Relaxed structures from a DFT study of one Cd atom on free-standing pristine monolayer 1H-WS2

They can include metastable forms and reference structures, such as a clean host or a free molecule. Learned potentials proposed many of the starting structures, and made any amorphous part.

A slab (CdS54W27), relaxed in r2SCAN+rVV10:
82
Lattice="14.2655 8.2362 0 -14.2655 8.2362 0 0 0 17" pbc="T T F"
S -1.564 0.906 5.464
S -6.323 3.65 5.46
S -3.152 3.649 5.461
S 0.018 3.646 5.464
S 3.188 3.649 5.461
S -11.078 6.395 5.461
S -7.908 6.395 5.46
S -4.738 6.395 5.46
S -1.567 6.393 5.461
S 1.603 6.393 5.461
S 4.774 6.395 5.46
S 7.944 6.395 5.46
S -12.665 9.142 5.463
S -9.493 9.141 5.461
S -6.322 9.14 5.46
S -3.152 9.14 5.46
S 0.018 9.139 5.46
S 3.188 9.14 5.46
S 6.359 9.14 5.46
S 9.529 9.141 5.461
S -7.907 11.886 5.46
S -4.737 11.886 5.46
S -1.567 11.885 5.46
S 1.603 11.885 5.46
S 4.773 11.886 5.46
S -3.151 14.631 5.461
S 0.018 14.631 5.461
W -3.152 1.82 7.024
W 0.018 1.819 7.032
W -7.908 4.565 7.024
W -4.738 4.565 7.024
W -1.568 4.564 7.024
W 1.604 4.564 7.024
W 4.775 4.565 7.024
W -9.493 7.31 7.024
W -6.323 7.31 7.024
W -3.152 7.31 7.024
W 0.018 7.309 7.024
W 3.189 7.31 7.024
W 6.359 7.31 7.024
W 9.529 7.31 7.024
W -11.077 10.056 7.024
W -7.907 10.056 7.024
W -4.737 10.055 7.024
W -1.567 10.055 7.024
W 1.603 10.055 7.024
W 4.773 10.055 7.024
W 7.943 10.056 7.024
W -6.321 12.801 7.024
W -3.152 12.8 7.024
W 0.018 12.799 7.024
W 3.188 12.8 7.024
W -1.566 15.545 7.024
W 1.602 15.545 7.024
S -6.323 3.65 8.588
S -3.154 3.65 8.59
S 0.018 3.654 8.591
S 3.19 3.65 8.59
S -11.077 6.394 8.588
S -7.908 6.395 8.587
S -4.738 6.395 8.588
S -1.568 6.395 8.588
S 1.604 6.395 8.588
S 4.774 6.395 8.588
S 7.944 6.395 8.587
S -12.658 9.138 8.591
S -9.492 9.14 8.588
S -6.322 9.14 8.587
S -3.152 9.14 8.587
S 0.018 9.139 8.587
S 3.188 9.14 8.587
S 6.358 9.14 8.587
S 9.528 9.14 8.588
S 12.695 9.138 8.591
S -7.906 11.886 8.588
S -4.737 11.885 8.587
S -1.567 11.884 8.588
S 1.603 11.884 8.588
S 4.773 11.885 8.587
S -3.152 14.63 8.588
S 0.018 14.629 8.59
Cd 0.023 1.817 11.54

A slab (CdS54W27), relaxed in r2SCAN+rVV10:
82
Lattice="14.2655 8.2362 0 -14.2655 8.2362 0 0 0 17" pbc="T T F"
S 3.167 3.66 5.449
S 6.337 3.661 5.45
S -4.76 6.407 5.45
S 1.581 6.407 5.449
S 4.753 6.407 5.45
S 11.09 6.405 5.449
S -6.345 9.152 5.45
S 3.167 9.152 5.45
S -4.759 11.896 5.45
S 1.581 11.896 5.45
S 4.75 11.897 5.45
S 7.92 11.896 5.45
S -0.003 14.641 5.45
S -1.589 0.917 5.453
S 1.578 0.917 5.454
S -3.172 3.659 5.453
S -0.006 3.659 5.453
S -7.931 6.407 5.45
S -1.589 6.402 5.454
S 7.923 6.407 5.451
S -3.174 9.149 5.451
S -0.004 9.149 5.451
S -9.516 9.152 5.451
S 6.338 9.152 5.451
S 9.509 9.153 5.454
S -1.589 11.895 5.45
S 3.164 14.643 5.451
W -3.173 1.831 7.02
W -0.005 1.831 7.02
W 3.165 1.831 7.015
W -4.761 4.577 7.011
W -1.589 4.574 7.02
W 1.583 4.577 7.01
W 4.752 4.576 7.013
W 7.922 4.576 7.014
W -9.516 7.322 7.014
W -6.345 7.322 7.013
W -3.175 7.32 7.016
W -0.003 7.32 7.016
W 3.167 7.322 7.013
W 6.337 7.322 7.014
W 9.507 7.321 7.015
W 12.676 7.318 7.01
W -7.93 10.067 7.014
W -4.76 10.066 7.014
W -1.589 10.065 7.014
W 1.581 10.066 7.014
W 4.751 10.067 7.014
W 7.922 10.067 7.016
W -3.174 12.81 7.013
W -0.004 12.81 7.013
W 3.166 12.812 7.014
W 6.335 12.812 7.013
W 1.58 15.557 7.016
S 1.582 0.915 8.583
S -6.346 3.663 8.578
S -3.179 3.663 8.579
S 0.001 3.664 8.579
S 3.167 3.663 8.577
S 6.336 3.661 8.577
S -7.93 6.406 8.577
S -4.762 6.406 8.578
S -1.589 6.407 8.583
S 1.583 6.406 8.577
S 4.752 6.406 8.577
S 7.922 6.406 8.578
S 11.092 6.404 8.577
S 12.676 9.145 8.579
S -9.515 9.152 8.578
S -6.345 9.151 8.577
S -3.175 9.151 8.578
S -0.004 9.151 8.578
S 3.167 9.151 8.577
S 6.336 9.152 8.578
S 9.505 9.151 8.582
S -4.759 11.896 8.577
S -1.589 11.896 8.577
S 1.581 11.896 8.577
S 4.751 11.897 8.577
S -0.006 14.64 8.577
S 3.165 14.642 8.578
Cd -1.574 2.749 11.551

A slab (CdS54W27), relaxed in r2SCAN+rVV10:
82
Lattice="14.2655 8.2362 0 -14.2655 8.2362 0 0 0 17" pbc="T T F"
S -3.174 3.66 5.449
S 3.167 3.66 5.449
S 6.338 3.659 5.45
S -4.759 6.404 5.45
S 4.752 6.404 5.45
S -9.512 9.149 5.449
S -6.343 9.149 5.45
S -3.174 9.149 5.45
S 3.167 9.149 5.45
S 6.336 9.15 5.45
S 9.505 9.149 5.449
S -1.589 11.894 5.449
S 1.582 11.894 5.45
S 1.58 0.912 5.453
S -0.004 3.655 5.454
S -7.93 6.405 5.451
S -1.588 6.402 5.451
S 1.581 6.402 5.451
S 7.923 6.405 5.451
S 11.095 6.405 5.454
S -0.004 9.148 5.45
S 12.679 9.148 5.453
S -4.757 11.896 5.451
S 4.75 11.896 5.451
S 7.92 11.895 5.45
S -0.004 14.642 5.453
S 3.164 14.642 5.454
W -0.003 1.827 7.02
W 3.169 1.83 7.01
W -4.76 4.574 7.013
W -1.589 4.573 7.015
W 1.582 4.572 7.015
W 4.753 4.574 7.013
W 7.923 4.574 7.014
W -9.514 7.32 7.015
W -6.344 7.319 7.014
W -3.174 7.318 7.014
W -0.003 7.318 7.014
W 3.167 7.319 7.014
W 6.337 7.319 7.013
W 9.507 7.32 7.015
W 12.678 7.319 7.02
W -7.928 10.065 7.013
W -4.758 10.064 7.013
W -1.589 10.063 7.013
W 1.582 10.063 7.013
W 4.751 10.064 7.014
W 7.921 10.065 7.013
W 11.09 10.066 7.01
W -3.172 12.81 7.015
W -0.004 12.807 7.01
W 3.165 12.81 7.015
W 6.336 12.81 7.014
W 1.581 15.556 7.02
S 1.587 0.916 8.578
S -3.176 3.658 8.577
S -0.003 3.66 8.582
S 3.169 3.658 8.577
S 6.338 3.659 8.576
S -7.929 6.405 8.578
S -4.759 6.404 8.577
S -1.589 6.403 8.578
S 1.582 6.403 8.578
S 4.752 6.404 8.577
S 7.922 6.404 8.577
S 11.091 6.403 8.582
S -6.343 9.15 8.577
S -3.174 9.149 8.577
S -0.004 9.148 8.577
S 3.167 9.149 8.577
S 6.336 9.149 8.577
S -9.513 9.152 8.577
S 9.506 9.151 8.577
S 12.672 9.152 8.579
S -4.758 11.894 8.577
S -1.587 11.893 8.577
S 1.58 11.893 8.577
S 4.751 11.894 8.578
S 7.921 11.895 8.577
S -0.004 14.634 8.579
S 3.167 14.64 8.582
Cd 0.001 0.003 11.551

A slab (CdS54W27), relaxed in r2SCAN+rVV10:
82
Lattice="14.2655 8.2362 0 -14.2655 8.2362 0 0 0 17" pbc="T T F"
S 1.58 0.913 5.462
S -3.175 3.657 5.462
S -0.005 3.657 5.462
S 3.166 3.658 5.461
S 6.336 3.659 5.461
S -7.931 6.404 5.461
S -4.76 6.403 5.461
S -1.59 6.402 5.461
S 1.58 6.403 5.461
S 4.751 6.404 5.461
S 7.921 6.404 5.462
S 11.093 6.405 5.464
S -9.515 9.149 5.461
S -6.345 9.149 5.461
S -3.175 9.148 5.461
S -0.005 9.148 5.461
S 3.165 9.149 5.461
S 6.335 9.149 5.461
S 9.505 9.149 5.462
S 12.675 9.146 5.464
S -4.759 11.895 5.462
S -1.59 11.894 5.462
S 1.579 11.895 5.462
S 4.749 11.895 5.461
S 7.92 11.894 5.461
S -0.008 14.641 5.464
S 3.164 14.641 5.462
W -0.004 1.827 7.025
W 3.166 1.829 7.025
W -4.761 4.573 7.025
W -1.59 4.572 7.025
W 1.581 4.573 7.025
W 4.751 4.574 7.024
W 7.921 4.574 7.025
W -9.515 7.319 7.025
W -6.345 7.319 7.024
W -3.175 7.318 7.024
W -0.005 7.318 7.024
W 3.165 7.319 7.024
W 6.335 7.319 7.025
W 9.505 7.32 7.025
W 12.675 7.319 7.033
W -7.93 10.064 7.024
W -4.76 10.064 7.025
W -1.59 10.063 7.025
W 1.58 10.064 7.025
W 4.75 10.064 7.024
W 7.919 10.065 7.025
W 11.089 10.064 7.025
W -3.174 12.809 7.025
W -0.006 12.809 7.025
W 3.164 12.81 7.025
W 6.335 12.81 7.024
W 1.58 15.556 7.025
S -1.59 0.917 8.591
S 1.582 0.914 8.59
S -3.176 3.659 8.589
S -0.004 3.659 8.589
S 3.166 3.659 8.588
S 6.336 3.658 8.588
S -7.93 6.404 8.588
S -4.76 6.403 8.588
S -1.59 6.403 8.588
S 1.58 6.403 8.588
S 4.75 6.404 8.588
S 7.92 6.404 8.589
S 11.087 6.401 8.592
S -9.514 9.15 8.588
S -6.345 9.149 8.588
S -3.175 9.148 8.588
S -0.005 9.148 8.588
S 3.165 9.149 8.588
S 6.334 9.15 8.588
S 9.503 9.15 8.59
S -4.76 11.894 8.589
S -1.59 11.892 8.59
S 1.58 11.894 8.589
S 4.75 11.895 8.588
S 7.919 11.895 8.588
S -0.001 14.638 8.591
S 3.166 14.64 8.589
Cd 12.681 7.321 11.539
